Relaxed structures from a DFT study of the Σ13 (510)[001] symmetric tilt grain boundary in C11b WSi2

They can include metastable forms and reference structures, such as a clean host or a free molecule. Learned potentials proposed many of the starting structures, and made any amorphous part.

One form of the boundary (76 Si and 38 W atoms), relaxed in r2SCAN:
114
Lattice="7.8037 0 0 -3.9019 8.188 0 0 0 24.3064" pbc="T T T"
Si -1.289 5.031 0.012
Si 1.289 5.031 0.012
Si 1.292 1.896 0.591
W 3.902 1.905 0.595
Si 6.511 1.896 0.591
W 0 6.92 1.239
Si -2.608 6.908 1.256
Si 2.608 6.908 1.256
W 0 3.775 1.909
Si 2.603 3.772 1.891
Si 5.201 3.772 1.891
W 0 0.65 2.441
Si 2.588 0.675 2.447
Si 5.216 0.675 2.447
W 3.902 5.601 3.123
Si -1.293 5.565 3.269
Si 1.293 5.565 3.269
W 3.902 2.518 3.752
Si 1.299 2.564 3.778
Si 6.505 2.564 3.778
Si -2.614 7.462 4.225
W 0 7.527 4.167
Si 2.614 7.462 4.225
W 0 1.192 5.437
Si 2.598 1.174 5.437
Si 5.206 1.174 5.437
W 0 4.35 5.437
Si 2.683 4.435 5.437
Si 5.12 4.435 5.437
Si -2.614 7.462 6.65
Si 2.614 7.462 6.65
W 0 7.527 6.707
W 3.902 2.518 7.122
Si 1.299 2.564 7.096
Si 6.505 2.564 7.096
Si -1.293 5.565 7.605
Si 1.293 5.565 7.605
W 3.902 5.601 7.752
W 0 0.65 8.434
Si 2.588 0.675 8.427
Si 5.216 0.675 8.427
W 0 3.775 8.965
Si 2.603 3.772 8.983
Si 5.201 3.772 8.983
Si -2.608 6.908 9.619
W 0 6.92 9.635
Si 2.608 6.908 9.619
Si 1.292 1.896 10.283
W 3.902 1.905 10.279
Si 6.511 1.896 10.283
Si -1.289 5.031 10.862
Si 1.289 5.031 10.862
W 3.902 5.026 10.878
W 0 0 11.514
Si 2.614 0 11.514
Si 5.19 0 11.514
W 0 3.162 12.149
Si 2.613 3.157 12.166
Si 5.191 3.157 12.166
Si -2.609 6.292 12.744
W 0 6.283 12.748
Si 2.609 6.292 12.744
Si 1.293 1.28 13.409
W 3.902 1.268 13.392
Si 6.51 1.28 13.409
Si -1.299 4.416 14.045
Si 1.299 4.416 14.045
W 3.902 4.413 14.062
Si -1.314 7.513 14.6
Si 1.314 7.513 14.6
W 3.902 7.538 14.594
W 0 2.587 15.276
Si 2.609 2.623 15.422
Si 5.194 2.623 15.422
Si -2.603 5.624 15.932
Si 2.603 5.624 15.932
W 0 5.67 15.905
W 3.902 0.661 16.321
Si 1.288 0.726 16.378
Si 6.516 0.726 16.378
Si -1.218 3.753 17.59
Si 1.218 3.753 17.59
W 3.902 3.838 17.59
Si -1.304 7.014 17.59
Si 1.304 7.014 17.59
W 3.902 6.996 17.59
Si 1.288 0.726 18.803
Si 6.516 0.726 18.803
W 3.902 0.661 18.86
Si -2.603 5.624 19.249
Si 2.603 5.624 19.249
W 0 5.67 19.275
Si 2.609 2.623 19.758
Si 5.194 2.623 19.758
W 0 2.587 19.905
Si -1.314 7.513 20.58
Si 1.314 7.513 20.58
W 3.902 7.538 20.587
Si -1.299 4.416 21.136
Si 1.299 4.416 21.136
W 3.902 4.413 21.118
Si 1.293 1.28 21.772
W 3.902 1.268 21.788
Si 6.51 1.28 21.772
Si -2.609 6.292 22.437
W 0 6.283 22.433
Si 2.609 6.292 22.437
W 0 3.162 23.031
Si 2.613 3.157 23.015
Si 5.191 3.157 23.015
W 0 0 23.667
Si 2.614 0 23.667
Si 5.19 0 23.667
W 3.902 5.026 24.303

One form of the boundary (76 Si and 38 W atoms), relaxed in r2SCAN:
114
Lattice="7.8037 0 0 -3.9019 8.188 0 0 0 24.3146" pbc="T T T"
Si -0.314 2.992 0.204
Si 2.27 2.99 0.205
W 4.873 2.998 0.192
Si -1.626 8.005 0.867
W 0.978 8.021 0.878
Si 3.588 8.018 0.86
Si -1.627 4.898 1.472
W 0.97 4.891 1.497
Si 3.583 4.912 1.464
W 0.992 1.69 2.08
Si 3.592 1.719 2.148
Si 6.166 1.708 2.103
W -2.916 6.755 2.726
Si -0.325 6.786 2.798
Si 2.268 6.797 2.803
Si -0.34 3.49 3.226
Si 2.311 3.592 3.246
W 4.87 3.632 3.23
Si 2.236 0.537 4.06
W 4.898 0.54 4.099
Si 7.504 0.606 4.085
Si 3.564 5.438 4.624
Si -1.644 5.509 4.632
W 0.976 5.48 4.681
W -1.034 3.236 5.549
Si 1.543 3.153 5.506
Si 4.266 3.151 5.55
Si -0.408 7.247 5.838
Si 2.315 7.245 5.793
W -2.985 7.33 5.795
Si 5.515 1.344 6.72
Si 0.307 1.415 6.711
W 2.926 1.386 6.662
W 2.947 4.634 7.245
Si 0.285 4.631 7.283
Si 5.553 4.7 7.258
Si -2.291 7.584 8.117
Si 0.36 7.686 8.097
W 2.919 7.726 8.113
Si 1.626 2.692 8.545
Si 4.219 2.703 8.54
W -0.965 2.661 8.617
Si 1.641 5.813 9.196
Si 4.215 5.802 9.24
W -0.959 5.784 9.263
W 2.921 0.797 9.847
Si 0.323 0.804 9.872
Si 5.534 0.818 9.879
Si 0.325 3.911 10.476
W 2.929 3.927 10.465
Si 5.539 3.924 10.483
Si -2.265 7.086 11.139
Si 0.319 7.084 11.138
W 2.922 7.092 11.152
Si 4.214 2.047 11.749
W -0.975 2.047 11.75
Si 1.638 2.047 11.751
W -0.972 5.19 12.349
Si 1.632 5.198 12.362
Si 4.216 5.196 12.362
Si 0.314 0.17 13.018
W 2.923 0.167 13.036
Si 5.528 0.183 13.024
Si 0.319 3.276 13.622
Si 5.529 3.29 13.629
W 2.932 3.297 13.654
W 2.91 6.498 14.238
Si -2.265 6.48 14.261
Si 0.31 6.469 14.305
W 6.817 1.433 14.883
Si 1.634 1.391 14.96
Si 4.227 1.402 14.956
W -0.968 4.556 15.388
Si 1.591 4.596 15.404
Si 4.242 4.698 15.383
Si -3.602 7.582 16.242
Si 1.666 7.651 16.217
W -0.996 7.648 16.256
Si 0.338 2.75 16.781
W 2.926 2.708 16.839
Si 5.546 2.679 16.789
Si -0.364 5.037 17.708
Si 2.359 5.035 17.663
W 4.936 4.952 17.706
Si 1.587 0.943 17.95
Si 4.31 0.941 17.995
W 6.887 0.858 17.952
W 0.975 6.802 18.819
Si -1.613 6.844 18.877
Si 3.595 6.773 18.869
Si -1.651 3.488 19.416
W 0.955 3.554 19.402
Si 3.617 3.557 19.44
W 0.983 0.462 20.27
Si 3.542 0.502 20.254
Si 6.193 0.604 20.275
Si -0.317 5.485 20.698
Si 2.276 5.496 20.702
W 4.867 5.527 20.775
Si -0.314 2.386 21.397
Si 2.261 2.375 21.353
W 4.861 2.404 21.42
Si -1.632 7.37 22.036
W 0.981 7.391 22.004
Si 3.578 7.384 22.029
Si -1.637 4.264 22.64
W 0.973 4.261 22.622
Si 3.577 4.277 22.634
W 0.979 1.096 23.309
Si 3.583 1.104 23.295
Si 6.167 1.102 23.296
W -2.926 6.141 23.908
Si -0.313 6.141 23.906
Si 2.263 6.141 23.909

One form of the boundary (152 Si and 76 W atoms), relaxed in r2SCAN:
228
Lattice="7.8037 0 0 0 16.376 0 0 0 24.5228" pbc="T T T"
Si 1.283 5.042 0.082
W 3.898 5.033 0.082
Si 6.515 5.049 0.085
Si 1.289 1.905 0.648
W 3.9 1.9 0.649
W 0.006 10.092 0.572
Si 2.613 10.072 0.6
Si 5.207 10.064 0.563
Si 6.515 1.905 0.651
Si 1.288 15.084 1.24
W 3.893 15.094 1.217
Si 6.517 15.102 1.23
W 0.005 6.938 1.293
Si 2.6 6.912 1.311
Si 5.197 6.929 1.319
Si 1.298 11.914 1.847
W 3.916 11.937 1.792
Si 6.513 11.952 1.864
Si 2.603 3.779 1.978
Si 5.196 3.782 1.976
W 7.802 3.78 1.998
W 3.932 8.807 2.438
Si 2.583 0.641 2.469
W 7.8 0.634 2.47
Si 5.203 0.651 2.464
Si 1.335 8.931 2.513
Si 6.505 8.891 2.478
Si 2.598 13.674 3.064
Si 5.21 13.763 3.069
W 7.792 13.812 3.063
W 3.9 5.61 3.232
Si 1.292 5.604 3.365
Si 6.516 5.6 3.358
Si 5.134 10.704 3.702
W 3.895 2.473 3.828
W 7.794 10.762 3.754
Si 1.29 2.543 3.864
Si 6.497 2.547 3.862
Si 2.625 11.242 4.051
W 0.005 7.593 4.242
W 3.89 15.66 4.156
Si 6.504 15.655 4.205
Si 5.19 7.532 4.289
Si 2.62 7.574 4.262
Si 1.277 15.641 4.274
Si 2.599 1.073 5.507
Si 5.185 1.057 5.507
W 7.783 1.111 5.507
W 7.794 4.309 5.507
Si 2.675 4.401 5.507
Si 5.116 4.405 5.507
Si 1.322 9.487 5.507
W 3.879 9.471 5.507
Si 6.488 9.503 5.507
Si 7.13 12.796 5.507
W 1.96 13.501 5.507
Si 4.446 13.482 5.507
Si 5.19 7.532 6.725
Si 1.277 15.641 6.74
W 0.005 7.593 6.771
Si 2.62 7.574 6.751
Si 6.504 15.655 6.808
W 3.89 15.66 6.857
Si 2.625 11.242 6.962
Si 1.29 2.543 7.149
W 3.895 2.473 7.185
Si 6.497 2.547 7.152
Si 5.134 10.704 7.311
W 7.794 10.762 7.259
Si 1.292 5.604 7.648
Si 6.516 5.6 7.655
W 3.9 5.61 7.782
Si 2.598 13.674 7.949
Si 5.21 13.763 7.944
W 7.792 13.812 7.95
Si 2.583 0.641 8.544
W 7.8 0.634 8.543
Si 5.203 0.651 8.55
Si 1.335 8.931 8.5
Si 6.505 8.891 8.535
W 3.932 8.807 8.575
Si 2.603 3.779 9.035
Si 5.196 3.782 9.037
W 7.802 3.78 9.015
Si 6.513 11.952 9.149
Si 1.298 11.914 9.166
W 3.916 11.937 9.221
W 0.005 6.938 9.72
Si 2.6 6.912 9.702
Si 5.197 6.929 9.694
Si 1.288 15.084 9.773
W 3.893 15.094 9.796
Si 6.517 15.102 9.783
Si 1.289 1.905 10.365
W 3.9 1.9 10.364
Si 6.515 1.905 10.363
W 0.006 10.092 10.441
Si 2.613 10.072 10.413
Si 5.207 10.064 10.45
Si 1.283 5.042 10.931
W 3.898 5.033 10.931
Si 6.515 5.049 10.928
W -0.001 13.213 11.069
Si 2.602 13.202 11.058
Si 5.202 13.202 11.051
W 0 0 11.637
Si 2.61 0.001 11.637
Si 5.194 -0.001 11.638
Si 1.289 8.197 11.631
W 3.902 8.188 11.637
Si 6.514 8.179 11.644
W 0.001 3.163 12.206
Si 2.602 3.174 12.224
Si 5.202 3.174 12.217
Si 1.289 11.327 12.347
W 3.906 11.343 12.344
Si 6.521 11.334 12.344
Si 2.596 6.312 12.825
W 7.797 6.284 12.834
Si 5.19 6.304 12.861
Si 1.289 14.471 12.912
W 3.903 14.476 12.911
Si 6.515 14.471 12.91
Si 1.287 1.274 13.492
W 3.911 1.282 13.479
Si 6.516 1.292 13.501
Si 2.606 9.447 13.58
W 7.799 9.438 13.554
Si 5.204 9.464 13.572
Si 1.291 4.424 14.126
W 3.888 4.439 14.054
Si 6.505 4.462 14.108
Si 2.608 12.594 14.237
Si 5.201 12.597 14.239
W 0.002 12.596 14.259
Si 1.298 7.485 14.739
W 3.872 7.569 14.699
W 0.003 15.742 14.731
Si 2.601 15.725 14.725
Si 5.221 15.735 14.731
Si 6.469 7.445 14.775
W 0.012 2.564 15.324
Si 2.593 2.613 15.33
Si 5.205 2.702 15.325
W 3.904 10.766 15.493
Si 1.288 10.776 15.62
Si 6.512 10.772 15.627
W 0.01 5.614 16.015
Si 2.67 5.672 15.964
Si 1.307 13.829 16.123
Si 6.514 13.833 16.126
W 3.909 13.903 16.089
Si 5.179 5.134 16.312
W 3.914 0.716 16.418
Si 1.3 0.721 16.466
Si 6.527 0.735 16.535
Si 2.614 8.844 16.55
Si 5.183 8.802 16.524
W 7.799 8.783 16.504
Si 3.358 2.894 17.768
W 5.844 2.875 17.768
Si 0.674 3.58 17.768
Si 1.316 6.873 17.768
W 3.925 6.905 17.768
Si 6.482 6.889 17.768
Si 2.687 11.971 17.768
Si 5.128 11.975 17.768
W 0.01 12.067 17.768
W 0.02 15.265 17.768
Si 2.618 15.319 17.768
Si 5.205 15.303 17.768
Si 6.527 0.735 19.001
Si 2.614 8.844 18.986
Si 5.183 8.802 19.012
W 7.799 8.783 19.032
Si 1.3 0.721 19.07
W 3.914 0.716 19.118
Si 5.179 5.134 19.224
Si 1.307 13.829 19.413
Si 6.514 13.833 19.41
W 3.909 13.903 19.447
W 0.01 5.614 19.521
Si 2.67 5.672 19.572
Si 1.288 10.776 19.916
Si 6.512 10.772 19.909
W 3.904 10.766 20.043
W 0.012 2.564 20.212
Si 2.593 2.613 20.206
Si 5.205 2.702 20.211
Si 6.469 7.445 20.761
Si 1.298 7.485 20.797
W 3.872 7.569 20.837
W 0.003 15.742 20.805
Si 2.601 15.725 20.811
Si 5.221 15.735 20.805
W 0.002 12.596 21.276
Si 2.608 12.594 21.299
Si 5.201 12.597 21.297
Si 1.291 4.424 21.41
Si 6.505 4.462 21.428
W 3.888 4.439 21.482
Si 1.287 1.274 22.044
Si 6.516 1.292 22.035
Si 2.606 9.447 21.956
W 7.799 9.438 21.982
Si 5.204 9.464 21.964
W 3.911 1.282 22.057
Si 1.289 14.471 22.624
W 3.903 14.476 22.625
Si 6.515 14.471 22.626
Si 2.596 6.312 22.711
Si 5.19 6.304 22.675
W 7.797 6.284 22.702
Si 1.289 11.327 23.189
W 3.906 11.343 23.192
Si 6.521 11.334 23.192
W 0.001 3.163 23.33
Si 2.602 3.174 23.312
Si 5.202 3.174 23.319
W 0 0 23.899
Si 2.61 0.001 23.899
Si 5.194 -0.001 23.898
Si 1.289 8.197 23.905
W 3.902 8.188 23.899
Si 6.514 8.179 23.892
W -0.001 13.213 24.467
Si 2.602 13.202 24.478
Si 5.202 13.202 24.485

One form of the boundary (76 Si and 38 W atoms), relaxed in r2SCAN:
114
Lattice="7.8037 0 0 -3.9019 8.188 0 0 0 24.7166" pbc="T T T"
Si 0.658 0.931 0.011
Si 3.252 0.938 0.004
W 5.858 0.94 -0.002
Si -0.665 5.986 0.635
W 1.944 5.991 0.595
Si 4.551 5.975 0.595
Si -0.66 2.824 1.256
W 1.955 2.836 1.271
Si 4.568 2.83 1.272
W -1.962 7.85 1.856
Si 0.659 7.83 1.898
Si 3.243 7.869 1.92
W -1.982 4.694 2.439
Si 0.627 4.821 2.508
Si 3.256 4.776 2.476
Si 3.257 1.426 3.103
Si 0.637 1.515 3.136
W 5.865 1.541 3.13
Si 4.637 6.578 3.738
W 1.971 6.622 3.798
Si -0.658 7.174 4.131
W 1.964 3.429 4.226
Si -0.662 3.48 4.237
Si 4.585 3.433 4.314
Si 6.528 0.503 5.546
Si 1.417 1.231 5.546
W 3.9 1.267 5.546
W -1.907 5.314 5.546
Si 0.65 5.312 5.546
Si 3.273 5.328 5.546
Si 4.585 3.433 6.777
W 1.964 3.429 6.865
Si -0.662 3.48 6.855
Si -0.658 7.174 6.96
W 1.971 6.622 7.294
Si 4.637 6.578 7.353
Si 3.257 1.426 7.988
Si 0.637 1.515 7.955
W 5.865 1.541 7.961
Si 0.627 4.821 8.583
Si 3.256 4.776 8.615
W -1.982 4.694 8.652
W -1.962 7.85 9.235
Si 0.659 7.83 9.193
Si 3.243 7.869 9.172
Si -0.66 2.824 9.835
W 1.955 2.836 9.82
Si 4.568 2.83 9.819
Si -0.665 5.986 10.456
W 1.944 5.991 10.496
Si 4.551 5.975 10.497
Si 0.658 0.931 11.08
Si 3.252 0.938 11.087
W 5.858 0.94 11.094
W -1.951 4.094 11.725
Si 0.658 4.104 11.717
Si 3.244 4.084 11.732
W -1.956 7.248 12.356
Si 0.65 7.25 12.362
Si 3.244 7.257 12.369
Si -0.649 2.213 12.953
W 1.957 2.197 12.954
Si 4.567 2.202 12.993
Si -0.666 5.358 13.631
W 1.947 5.352 13.629
Si 4.562 5.364 13.615
W 5.864 0.338 14.215
Si 0.659 0.319 14.278
Si 3.243 0.358 14.256
Si 0.646 3.412 14.834
W 5.884 3.494 14.798
Si 3.275 3.367 14.867
W -1.963 6.647 15.488
Si 3.265 6.673 15.495
Si 0.645 6.762 15.461
Si -0.735 1.61 16.097
W 1.931 1.566 16.156
Si 4.56 1.014 16.489
Si 4.564 4.708 16.595
W 1.937 4.759 16.584
Si -0.683 4.755 16.672
Si 0.629 2.86 17.904
Si 3.252 2.876 17.904
W 5.809 2.874 17.904
W 0.001 6.921 17.904
Si 2.485 6.957 17.904
Si -2.626 7.685 17.904
Si -0.683 4.755 19.136
Si 4.564 4.708 19.213
W 1.937 4.759 19.223
Si 4.56 1.014 19.319
Si -0.735 1.61 19.711
W 1.931 1.566 19.652
W -1.963 6.647 20.32
Si 3.265 6.673 20.313
Si 0.645 6.762 20.347
Si 3.275 3.367 20.941
Si 0.646 3.412 20.973
W 5.884 3.494 21.01
Si 0.659 0.319 21.53
W 5.864 0.338 21.593
Si 3.243 0.358 21.552
Si -0.666 5.358 22.177
W 1.947 5.352 22.179
Si 4.562 5.364 22.193
Si 4.567 2.202 22.815
Si -0.649 2.213 22.855
W 1.957 2.197 22.854
Si 0.65 7.25 23.445
Si 3.244 7.257 23.438
W -1.956 7.248 23.452
W -1.951 4.094 24.083
Si 0.658 4.104 24.09
Si 3.244 4.084 24.076

The cleaved cell (76 Si and 38 W atoms), relaxed in r2SCAN:
114
Lattice="7.8037 0 0 -3.9019 8.188 0 0 0 37.3146" pbc="T T F"
Si 1.641 3.256 6.348
Si 4.209 3.252 6.348
W -0.977 3.207 6.494
Si 0.295 1.39 7.615
Si 5.555 1.388 7.615
W 2.925 1.444 7.687
Si 0.302 4.517 8.162
Si 5.549 4.517 8.162
W 2.925 4.505 8.262
Si -2.248 7.722 8.778
Si 0.295 7.722 8.777
W 2.926 7.727 8.898
Si 1.629 2.674 9.437
Si 4.222 2.674 9.437
W -0.977 2.674 9.527
W -0.976 5.82 10.048
Si 1.607 5.832 9.976
Si 4.245 5.833 9.973
Si 0.321 0.77 10.684
W 2.926 0.783 10.745
Si 5.527 0.767 10.682
Si 0.329 3.94 11.316
Si 5.524 3.943 11.318
W 2.925 3.937 11.353
Si -2.271 7.091 11.937
Si 0.318 7.089 11.942
W 2.924 7.088 11.963
Si 1.632 2.048 12.579
Si 4.221 2.047 12.576
W 6.829 2.041 12.591
W -0.974 5.203 13.177
Si 1.627 5.205 13.187
Si 4.219 5.203 13.182
Si 0.316 0.169 13.835
Si 5.526 0.18 13.84
W 2.923 0.165 13.883
Si 0.319 3.281 14.442
W 2.932 3.301 14.5
Si 5.529 3.296 14.45
Si -2.266 6.485 15.082
Si 0.308 6.473 15.126
W 2.909 6.502 15.062
W 6.815 1.435 15.718
Si 1.631 1.395 15.782
Si 4.226 1.407 15.778
W -0.968 4.561 16.216
Si 1.586 4.6 16.225
Si 4.245 4.706 16.208
Si 1.66 7.65 17.043
Si -3.6 7.586 17.068
W -0.998 7.642 17.093
Si 5.543 2.682 17.616
Si 0.337 2.755 17.607
W 2.925 2.718 17.67
Si -0.367 5.039 18.536
Si 2.359 5.038 18.498
W 4.934 4.953 18.534
Si 1.584 0.945 18.779
Si 4.31 0.944 18.817
W 6.885 0.859 18.78
W 0.974 6.812 19.644
Si -1.614 6.849 19.708
Si 3.592 6.776 19.698
Si -1.649 3.492 20.247
W 0.953 3.548 20.222
Si 3.611 3.556 20.272
W 0.983 0.467 21.098
Si 3.537 0.506 21.089
Si 6.195 0.612 21.107
Si -0.32 5.489 21.533
Si 2.275 5.501 21.537
W 4.864 5.529 21.596
Si -0.315 2.391 22.232
Si 2.259 2.379 22.189
W 4.86 2.408 22.253
W 0.981 7.395 22.815
Si -1.632 7.375 22.873
Si 3.578 7.39 22.864
W 0.972 4.259 23.432
Si -1.635 4.263 23.48
Si 3.575 4.274 23.475
W 0.977 1.109 24.138
Si 3.578 1.111 24.127
Si 6.17 1.109 24.133
Si -0.318 6.142 24.736
Si 2.271 6.141 24.738
W 4.878 6.135 24.724
Si -0.32 2.997 25.378
Si 2.268 2.995 25.373
W 4.874 2.994 25.351
Si -1.622 8.034 25.998
W 0.975 8.031 25.962
Si 3.573 8.037 25.997
Si -1.63 4.864 26.631
W 0.975 4.877 26.57
Si 3.576 4.861 26.633
W 0.975 1.726 27.267
Si 3.558 1.738 27.339
Si 6.196 1.739 27.341
W -2.928 6.768 27.788
Si -0.321 6.768 27.877
Si 2.271 6.768 27.877
W 4.877 3.633 28.417
Si -0.298 3.628 28.537
Si 2.246 3.628 28.537
W 4.876 0.411 29.053
Si 2.253 0.423 29.153
Si 7.5 0.423 29.153
W 0.974 5.538 29.628
Si -1.656 5.484 29.699
Si 3.604 5.482 29.7
W -2.928 7.301 30.82
Si -0.31 7.35 30.967
Si 2.258 7.346 30.966

The cleaved cell (76 Si and 38 W atoms), relaxed in r2SCAN:
114
Lattice="7.8037 0 0 -3.9019 8.188 0 0 0 37.3146" pbc="T T F"
Si 3.322 5.215 6.865
Si -1.621 5.521 6.864
W 0.839 5.282 7.22
Si 1.557 2.969 7.505
Si 4.285 3.183 7.677
Si -0.436 7.4 7.687
W -1.022 3.325 7.85
W -3.057 7.176 8.003
Si 2.3 6.941 8.097
Si 0.253 1.344 8.734
W 2.926 1.365 8.88
Si 5.53 1.455 8.952
Si -2.278 5.009 9.33
W 2.964 4.644 9.504
Si 0.285 4.674 9.584
Si 0.322 7.678 10.211
Si -2.285 7.585 10.271
W 2.898 7.727 10.293
Si 1.637 2.673 10.705
Si 4.233 2.738 10.724
W -0.921 2.657 10.808
Si 1.634 5.822 11.423
W -0.962 5.812 11.503
Si 4.223 5.8 11.455
Si 0.331 0.823 12.037
W 2.926 0.801 12.05
Si 5.519 0.812 12.061
Si 0.339 3.924 12.685
W 2.936 3.936 12.687
Si 5.547 3.926 12.65
Si -2.269 7.107 13.339
Si 0.319 7.105 13.33
W 2.922 7.11 13.344
Si 1.644 2.049 13.934
W -0.972 2.055 13.942
Si 4.219 2.056 13.937
W -0.968 5.2 14.555
Si 1.635 5.207 14.558
Si 4.224 5.201 14.551
Si 0.318 0.183 15.21
W 2.926 0.177 15.242
Si 5.529 0.195 15.218
Si 0.325 3.287 15.811
Si 5.535 3.302 15.819
W 2.938 3.305 15.858
W 2.913 6.51 16.431
Si -2.261 6.49 16.454
Si 0.314 6.48 16.498
Si 4.232 1.415 17.149
W 6.821 1.446 17.079
Si 1.637 1.401 17.152
W -0.963 4.567 17.585
Si 1.594 4.605 17.594
Si 4.249 4.709 17.575
Si -3.595 7.586 18.442
Si 1.668 7.66 18.411
W -0.993 7.652 18.456
W 2.932 2.722 19.035
Si 5.549 2.692 18.986
Si 0.344 2.763 18.975
Si -0.359 5.046 19.905
Si 2.366 5.045 19.864
W 4.941 4.965 19.9
W 6.892 0.87 20.147
Si 1.592 0.954 20.146
Si 4.317 0.956 20.197
W 0.982 6.817 21.009
Si 3.599 6.787 21.066
Si -1.604 6.858 21.075
Si -1.639 3.496 21.609
W 0.959 3.556 21.588
Si 3.616 3.566 21.635
W 0.991 0.473 22.462
Si 3.544 0.51 22.46
Si 6.207 0.617 22.476
Si -0.313 5.494 22.902
Si 2.285 5.51 22.908
W 4.874 5.541 22.966
Si -0.307 2.401 23.602
Si 2.268 2.389 23.559
W 4.869 2.422 23.61
Si -1.623 7.38 24.248
W 0.991 7.399 24.175
Si 3.586 7.396 24.237
Si -1.626 4.276 24.847
W 0.98 4.275 24.81
Si 3.584 4.287 24.843
W 0.986 1.109 25.481
Si 3.58 1.122 25.479
Si 6.186 1.119 25.485
W -2.917 6.139 26.111
Si -0.313 6.146 26.119
Si 2.282 6.145 26.12
Si -0.319 3.009 26.747
Si 2.285 3.005 26.743
W 4.883 3.002 26.684
W 0.983 8.041 27.304
Si -1.62 8.041 27.377
Si 3.589 8.044 27.374
W 0.984 4.901 27.988
Si -1.613 4.891 28.066
Si 3.577 4.887 28.071
W 0.985 1.744 28.581
Si 3.57 1.733 28.644
Si 6.2 1.734 28.646
W -2.919 6.815 29.152
Si -0.306 6.796 29.232
Si 2.274 6.799 29.23
W 4.886 3.568 29.705
Si -0.376 3.591 29.861
Si 2.346 3.586 29.865
W 4.886 0.471 30.35
Si 2.325 0.383 30.451
Si 7.446 0.383 30.45
